Relaxed structures from a DFT study of Ni(CH2CHCH2) adsorbed on Ni/Si-terminated NiSi(111)

They can include metastable forms and reference structures, such as a clean host or a free molecule. Learned potentials proposed many of the starting structures, and made any amorphous part.

A slab (C3H5Ni43Si48), relaxed in rev-vdW-DF2 with the first 51 atoms held:
99
Lattice="12.2077 0 0 -3.6401 9.4845 0 0 0 25" pbc="T T F"
Si 10.925 0.632 6
Si 5.643 3.794 6
Si 0.36 6.955 6
Ni 10.224 2.833 6.214
Ni 4.942 5.995 6.214
Ni -0.341 9.156 6.214
Si 5.426 0.475 6.349
Si 0.144 3.637 6.349
Si 7.069 6.798 6.349
Si 1.746 1.488 6.425
Si 8.671 4.65 6.425
Si 3.389 7.811 6.425
Ni 3.874 2.291 6.56
Ni -1.409 5.453 6.56
Ni 5.516 8.614 6.56
Si 8.455 1.331 6.774
Si 3.172 4.492 6.774
Si -2.11 7.654 6.774
Ni 6.365 2.25 7.511
Ni 1.083 5.412 7.511
Ni 8.008 8.573 7.511
Ni -0.119 1.743 7.78
Ni 6.806 4.905 7.78
Ni 1.523 8.066 7.78
Si 9.998 2.662 8.517
Si 4.716 5.824 8.517
Si -0.567 8.985 8.517
Ni 2.372 1.702 8.731
Ni 9.297 4.863 8.731
Ni 4.015 8.025 8.731
Si 6.102 0.357 8.942
Si 4.499 2.505 8.866
Si 0.82 3.518 8.942
Si -0.783 5.667 8.866
Si 7.745 6.68 8.942
Si 6.142 8.828 8.866
Ni 8.229 1.16 9.077
Ni 2.947 4.321 9.077
Ni -2.336 7.483 9.077
Si 0.603 0.2 9.291
Si 7.528 3.361 9.291
Si 2.246 6.522 9.291
Ni 10.721 1.119 10.028
Ni 5.438 4.28 10.028
Ni 0.156 7.441 10.028
Ni 4.236 0.612 10.296
Ni -1.046 3.773 10.296
Ni 5.879 6.934 10.296
Si 2.147 1.531 11.033
Si 9.072 4.692 11.033
Si 3.789 7.854 11.033
Ni 6.725 0.561 11.227
Ni 1.453 3.723 11.233
Ni 8.355 6.882 11.248
Si 8.858 1.338 11.417
Si 3.594 4.545 11.442
Si -1.709 7.653 11.407
Si 5.17 2.378 11.47
Si -0.104 5.526 11.484
Si 6.816 8.698 11.462
Ni 0.389 0.005 11.568
Ni 7.305 3.175 11.578
Ni 2.034 6.331 11.59
Si -0.311 2.224 11.786
Si 6.584 5.385 11.771
Si 1.332 8.55 11.785
Ni 9.778 3.127 12.527
Ni -0.792 9.443 12.52
Ni 4.467 6.33 12.696
Ni 3.291 2.591 12.834
Ni -1.994 5.76 12.848
Ni 4.962 8.935 12.837
Si 6.551 0.339 13.619
Si 1.272 3.441 13.623
Si 8.19 6.583 13.63
Ni 5.73 2.505 13.704
Ni 0.399 5.661 13.733
Ni 7.409 8.837 13.661
Si 0.965 0.031 13.923
Si 7.879 3.151 13.937
Ni 6.45 4.978 13.934
Si 9.54 1.222 14.034
Ni -0.469 1.845 13.979
Si 4.238 4.338 14.015
Si 2.512 6.227 14.004
Si -1.081 7.548 14.032
Ni 1.1 8.176 13.959
Si 4.177 0.898 14.232
Si -1.107 4.036 14.253
Si 5.908 7.258 14.369
Ni 3.636 7.985 14.725
C 5.753 7.31 16.321
C 4.283 7.239 16.575
H 6.188 8.272 16.637
H 3.859 6.242 16.732
C 3.465 8.352 16.744
H 6.32 6.483 16.773
H 3.899 9.348 16.876
H 2.43 8.23 17.067

A slab (C3H5Ni43Si48), relaxed in rev-vdW-DF2 with the first 51 atoms held:
99
Lattice="12.2077 0 0 -3.6401 9.4845 0 0 0 25" pbc="T T F"
Si 10.925 0.632 6
Si 5.643 3.794 6
Si 0.36 6.955 6
Ni 10.224 2.833 6.214
Ni 4.942 5.995 6.214
Ni -0.341 9.156 6.214
Si 5.426 0.475 6.349
Si 0.144 3.637 6.349
Si 7.069 6.798 6.349
Si 1.746 1.488 6.425
Si 8.671 4.65 6.425
Si 3.389 7.811 6.425
Ni 3.874 2.291 6.56
Ni -1.409 5.453 6.56
Ni 5.516 8.614 6.56
Si 8.455 1.331 6.774
Si 3.172 4.492 6.774
Si -2.11 7.654 6.774
Ni 6.365 2.25 7.511
Ni 1.083 5.412 7.511
Ni 8.008 8.573 7.511
Ni -0.119 1.743 7.78
Ni 6.806 4.905 7.78
Ni 1.523 8.066 7.78
Si 9.998 2.662 8.517
Si 4.716 5.824 8.517
Si -0.567 8.985 8.517
Ni 2.372 1.702 8.731
Ni 9.297 4.863 8.731
Ni 4.015 8.025 8.731
Si 6.102 0.357 8.942
Si 4.499 2.505 8.866
Si 0.82 3.518 8.942
Si -0.783 5.667 8.866
Si 7.745 6.68 8.942
Si 6.142 8.828 8.866
Ni 8.229 1.16 9.077
Ni 2.947 4.321 9.077
Ni -2.336 7.483 9.077
Si 0.603 0.2 9.291
Si 7.528 3.361 9.291
Si 2.246 6.522 9.291
Ni 10.721 1.119 10.028
Ni 5.438 4.28 10.028
Ni 0.156 7.441 10.028
Ni 4.236 0.612 10.296
Ni -1.046 3.773 10.296
Ni 5.879 6.934 10.296
Si 2.147 1.531 11.033
Si 9.072 4.692 11.033
Si 3.789 7.854 11.033
Ni 6.716 0.552 11.237
Ni 1.457 3.725 11.212
Ni 8.338 6.884 11.276
Si 8.847 1.377 11.399
Si 3.596 4.515 11.437
Si -1.717 7.649 11.417
Si 6.814 8.711 11.427
Si 5.181 2.364 11.505
Si -0.114 5.521 11.506
Ni 0.388 0.013 11.576
Ni 7.307 3.184 11.596
Ni 2.029 6.322 11.569
Si -0.297 2.24 11.78
Si 6.583 5.384 11.787
Si 1.303 8.531 11.784
Ni -0.804 9.449 12.529
Ni 9.777 3.146 12.559
Ni 4.463 6.316 12.633
Ni 4.941 8.953 12.782
Ni 3.293 2.605 12.86
Ni -2.021 5.768 12.868
Si 6.49 0.151 13.598
Si 1.293 3.499 13.616
Ni 7.394 8.832 13.626
Ni 5.74 2.485 13.745
Ni 0.42 5.695 13.734
Si 8.131 6.598 13.68
Si 0.946 0.01 13.947
Si 2.541 6.417 13.938
Si 9.644 1.2 13.954
Ni -0.415 1.868 13.97
Si 7.88 3.246 13.979
Si 4.22 4.37 14.027
Ni 6.402 5.039 13.97
Si -1.115 7.551 14.034
Ni 1.069 8.18 13.978
Si 4.165 0.905 14.242
Si -1.081 4.061 14.267
Si 5.747 7.363 14.305
Ni 7.783 1.198 15.084
C 5.26 7.738 16.154
H 3.211 8.512 16.366
C 4.26 8.82 16.424
H 4.881 6.788 16.569
H 6.219 7.962 16.649
C 8.195 0.566 16.991
H 9.219 0.811 17.286
H 7.4 1.152 17.466

A slab (C3H5Ni43Si48), relaxed in rev-vdW-DF2 with the first 51 atoms held:
99
Lattice="12.2077 0 0 -3.6401 9.4845 0 0 0 25" pbc="T T F"
Si 10.925 0.632 6
Si 5.643 3.794 6
Si 0.36 6.955 6
Ni 10.224 2.833 6.214
Ni 4.942 5.995 6.214
Ni -0.341 9.156 6.214
Si 5.426 0.475 6.349
Si 0.144 3.637 6.349
Si 7.069 6.798 6.349
Si 1.746 1.488 6.425
Si 8.671 4.65 6.425
Si 3.389 7.811 6.425
Ni 3.874 2.291 6.56
Ni -1.409 5.453 6.56
Ni 5.516 8.614 6.56
Si 8.455 1.331 6.774
Si 3.172 4.492 6.774
Si -2.11 7.654 6.774
Ni 6.365 2.25 7.511
Ni 1.083 5.412 7.511
Ni 8.008 8.573 7.511
Ni -0.119 1.743 7.78
Ni 6.806 4.905 7.78
Ni 1.523 8.066 7.78
Si 9.998 2.662 8.517
Si 4.716 5.824 8.517
Si -0.567 8.985 8.517
Ni 2.372 1.702 8.731
Ni 9.297 4.863 8.731
Ni 4.015 8.025 8.731
Si 6.102 0.357 8.942
Si 4.499 2.505 8.866
Si 0.82 3.518 8.942
Si -0.783 5.667 8.866
Si 7.745 6.68 8.942
Si 6.142 8.828 8.866
Ni 8.229 1.16 9.077
Ni 2.947 4.321 9.077
Ni -2.336 7.483 9.077
Si 0.603 0.2 9.291
Si 7.528 3.361 9.291
Si 2.246 6.522 9.291
Ni 10.721 1.119 10.028
Ni 5.438 4.28 10.028
Ni 0.156 7.441 10.028
Ni 4.236 0.612 10.296
Ni -1.046 3.773 10.296
Ni 5.879 6.934 10.296
Si 2.147 1.531 11.033
Si 9.072 4.692 11.033
Si 3.789 7.854 11.033
Ni 6.712 0.56 11.244
Ni 1.443 3.719 11.221
Ni 8.377 6.886 11.231
Si 8.856 1.333 11.407
Si 3.576 4.5 11.417
Si -1.689 7.702 11.439
Si 5.172 2.377 11.465
Si -0.112 5.535 11.477
Si 6.821 8.689 11.482
Ni 0.395 0.007 11.591
Ni 7.312 3.167 11.575
Ni 2.024 6.333 11.579
Si -0.313 2.225 11.782
Si 6.614 5.386 11.786
Si 1.302 8.546 11.769
Ni 9.776 3.123 12.526
Ni 4.497 6.294 12.527
Ni 2.826 0.005 12.686
Ni 3.313 2.619 12.841
Ni -1.994 5.758 12.837
Ni 4.928 8.926 12.844
Si 6.541 0.268 13.625
Si 1.257 3.501 13.601
Si 8.2 6.611 13.624
Ni 5.754 2.52 13.671
Ni 0.44 5.674 13.715
Ni 7.329 8.828 13.725
Si 7.882 3.189 13.932
Si 2.594 6.323 13.939
Ni 1.165 8.143 13.928
Si 9.482 1.228 14.03
Ni -0.544 1.862 13.956
Si 4.257 4.392 14.029
Ni 6.456 5.011 13.979
Si -1.06 7.517 14.01
Si -2.769 9.426 14.021
Si -1.114 4.067 14.245
Si 5.822 7.204 14.247
Si 4.241 0.944 14.358
Ni 1.946 1.726 14.78
C 4.106 0.853 16.3
C 2.995 1.816 16.566
H 0.208 9.311 16.601
H 3.273 2.873 16.654
H 5.067 1.141 16.752
C 1.677 1.443 16.817
H 1.426 0.4 17.025
H 0.947 2.186 17.144

A slab (C3H5Ni43Si48), relaxed in rev-vdW-DF2 with the first 51 atoms held:
99
Lattice="12.2077 0 0 -3.6401 9.4845 0 0 0 25" pbc="T T F"
Si 10.925 0.632 6
Si 5.643 3.794 6
Si 0.36 6.955 6
Ni 10.224 2.833 6.214
Ni 4.942 5.995 6.214
Ni -0.341 9.156 6.214
Si 5.426 0.475 6.349
Si 0.144 3.637 6.349
Si 7.069 6.798 6.349
Si 1.746 1.488 6.425
Si 8.671 4.65 6.425
Si 3.389 7.811 6.425
Ni 3.874 2.291 6.56
Ni -1.409 5.453 6.56
Ni 5.516 8.614 6.56
Si 8.455 1.331 6.774
Si 3.172 4.492 6.774
Si -2.11 7.654 6.774
Ni 6.365 2.25 7.511
Ni 1.083 5.412 7.511
Ni 8.008 8.573 7.511
Ni -0.119 1.743 7.78
Ni 6.806 4.905 7.78
Ni 1.523 8.066 7.78
Si 9.998 2.662 8.517
Si 4.716 5.824 8.517
Si -0.567 8.985 8.517
Ni 2.372 1.702 8.731
Ni 9.297 4.863 8.731
Ni 4.015 8.025 8.731
Si 6.102 0.357 8.942
Si 4.499 2.505 8.866
Si 0.82 3.518 8.942
Si -0.783 5.667 8.866
Si 7.745 6.68 8.942
Si 6.142 8.828 8.866
Ni 8.229 1.16 9.077
Ni 2.947 4.321 9.077
Ni -2.336 7.483 9.077
Si 0.603 0.2 9.291
Si 7.528 3.361 9.291
Si 2.246 6.522 9.291
Ni 10.721 1.119 10.028
Ni 5.438 4.28 10.028
Ni 0.156 7.441 10.028
Ni 4.236 0.612 10.296
Ni -1.046 3.773 10.296
Ni 5.879 6.934 10.296
Si 2.147 1.531 11.033
Si 9.072 4.692 11.033
Si 3.789 7.854 11.033
Ni 6.721 0.563 11.245
Ni 1.441 3.723 11.243
Ni 8.344 6.885 11.236
Si 8.86 1.366 11.413
Si 3.576 4.534 11.412
Si -1.713 7.672 11.404
Si 6.811 8.717 11.438
Si 5.153 2.369 11.451
Si -0.113 5.53 11.489
Ni 0.378 0.018 11.58
Ni 7.301 3.161 11.569
Ni 2.024 6.335 11.589
Si -0.33 2.234 11.796
Si 6.598 5.37 11.844
Si 1.316 8.544 11.793
Ni -0.789 9.461 12.525
Ni 9.769 3.15 12.561
Ni 4.506 6.311 12.612
Ni -1.989 5.804 12.812
Ni 4.925 8.952 12.804
Ni 3.278 2.614 12.853
Si 6.542 0.221 13.636
Si 1.218 3.451 13.634
Si 8.168 6.713 13.567
Ni 5.711 2.451 13.666
Ni 0.418 5.664 13.721
Ni 7.381 8.886 13.664
Si 0.959 0.072 13.936
Si 7.846 2.996 13.931
Si 4.237 4.381 13.95
Si 9.529 1.202 14.038
Ni -0.496 1.881 13.984
Si 2.556 6.335 13.96
Si -1.074 7.575 14.041
Ni 1.135 8.159 13.984
Ni 6.428 5.022 14.139
Si 4.175 0.878 14.239
Si 5.765 7.383 14.25
Si -1.165 4.109 14.37
Ni 8.874 4.843 14.68
C 5.57 6.999 16.116
C 7.328 5.104 16.184
C 5.969 5.545 16.165
H 8.085 5.878 16.427
H 4.528 7.144 16.439
H 5.227 4.846 16.559
H 7.495 4.131 16.657
H 6.225 7.646 16.721

A slab (C3H5Ni43Si48), relaxed in rev-vdW-DF2 with the first 51 atoms held:
99
Lattice="12.2077 0 0 -3.6401 9.4845 0 0 0 25" pbc="T T F"
Si 10.925 0.632 6
Si 5.643 3.794 6
Si 0.36 6.955 6
Ni 10.224 2.833 6.214
Ni 4.942 5.995 6.214
Ni -0.341 9.156 6.214
Si 5.426 0.475 6.349
Si 0.144 3.637 6.349
Si 7.069 6.798 6.349
Si 1.746 1.488 6.425
Si 8.671 4.65 6.425
Si 3.389 7.811 6.425
Ni 3.874 2.291 6.56
Ni -1.409 5.453 6.56
Ni 5.516 8.614 6.56
Si 8.455 1.331 6.774
Si 3.172 4.492 6.774
Si -2.11 7.654 6.774
Ni 6.365 2.25 7.511
Ni 1.083 5.412 7.511
Ni 8.008 8.573 7.511
Ni -0.119 1.743 7.78
Ni 6.806 4.905 7.78
Ni 1.523 8.066 7.78
Si 9.998 2.662 8.517
Si 4.716 5.824 8.517
Si -0.567 8.985 8.517
Ni 2.372 1.702 8.731
Ni 9.297 4.863 8.731
Ni 4.015 8.025 8.731
Si 6.102 0.357 8.942
Si 4.499 2.505 8.866
Si 0.82 3.518 8.942
Si -0.783 5.667 8.866
Si 7.745 6.68 8.942
Si 6.142 8.828 8.866
Ni 8.229 1.16 9.077
Ni 2.947 4.321 9.077
Ni -2.336 7.483 9.077
Si 0.603 0.2 9.291
Si 7.528 3.361 9.291
Si 2.246 6.522 9.291
Ni 10.721 1.119 10.028
Ni 5.438 4.28 10.028
Ni 0.156 7.441 10.028
Ni 4.236 0.612 10.296
Ni -1.046 3.773 10.296
Ni 5.879 6.934 10.296
Si 2.147 1.531 11.033
Si 9.072 4.692 11.033
Si 3.789 7.854 11.033
Ni 8.367 6.866 11.246
Ni 6.716 0.568 11.285
Ni 1.43 3.737 11.256
Si 8.852 1.35 11.409
Si 3.575 4.496 11.418
Si -1.7 7.664 11.418
Si 6.838 8.693 11.438
Si 5.17 2.365 11.517
Ni 7.305 3.166 11.546
Si -0.12 5.539 11.486
Ni 0.4 0.005 11.576
Ni 2.017 6.334 11.595
Si -0.289 2.225 11.747
Si 6.573 5.38 11.798
Si 1.331 8.551 11.797
Ni -0.773 9.46 12.535
Ni 9.757 3.128 12.609
Ni 4.455 6.294 12.553
Ni 4.953 8.884 12.78
Ni 3.285 2.612 12.884
Ni -2.009 5.77 12.861
Si 8.176 6.58 13.638
Si 6.633 0.335 13.748
Si 1.224 3.444 13.665
Ni 0.4 5.655 13.733
Ni 7.421 8.804 13.657
Ni 5.773 2.581 13.76
Si 7.864 3.601 13.797
Si 0.977 0.008 13.944
Si 9.611 1.115 13.916
Ni -0.45 1.814 13.909
Si 4.169 4.403 14.049
Ni 6.305 5.145 14.006
Si 2.539 6.334 13.961
Si -1.034 7.556 14.024
Ni 1.176 8.196 13.996
Si 4.234 0.917 14.212
Si 5.808 7.312 14.247
Si -1.188 4.054 14.311
Ni 7.903 1.805 15.131
C 10.398 3.967 16.173
C 9.097 3.321 16.506
H -1.832 5.024 16.486
H -0.982 3.469 16.703
H 8.256 4 16.673
C 8.944 1.979 16.86
H 9.822 1.338 16.964
H 8.061 1.676 17.442
